Relaxed structures: F-43m ZnSe(110) on F-43m AlAs(110)

1 cell of ZnSe(110) on 1 of AlAs(110), with [1-10] along [1-10]; the film is strained by +0.4% and +0.4% in the plane and −0.2% along its normal. The learned potential PET-MAD placed the film on the substrate, for up to three pairs of terminations. DFT then relaxed up to 6 Å on each side of the interface, with the rest of the substrate held and the rest of the film rigid, and the same atoms of each slab alone.

The slab of F-43m AlAs(110) alone (9 Al and 9 As atoms), relaxed in r2SCAN+rVV10:
18
Lattice="4.0073 0 0 0 5.6672 0 0 0 30.24" pbc="T T F"
As 2 4.08 6.899
Al 4.004 5.238 7.578
Al 2.004 2.849 9.021
As 4.007 1.425 9.134
As 2.005 4.222 11.098
Al 0.002 5.653 11.137
As 0 1.417 13.12
Al 2.004 2.834 13.12
Al 0 0 15.124
As 2.004 4.25 15.124
As 0 1.417 17.128
Al 2.004 2.834 17.128
As 2.004 4.225 19.148
Al 0.002 5.652 19.109
As 4.002 1.421 21.112
Al 1.999 2.845 21.22
Al 4.005 5.231 22.658
As 2.001 4.074 23.341
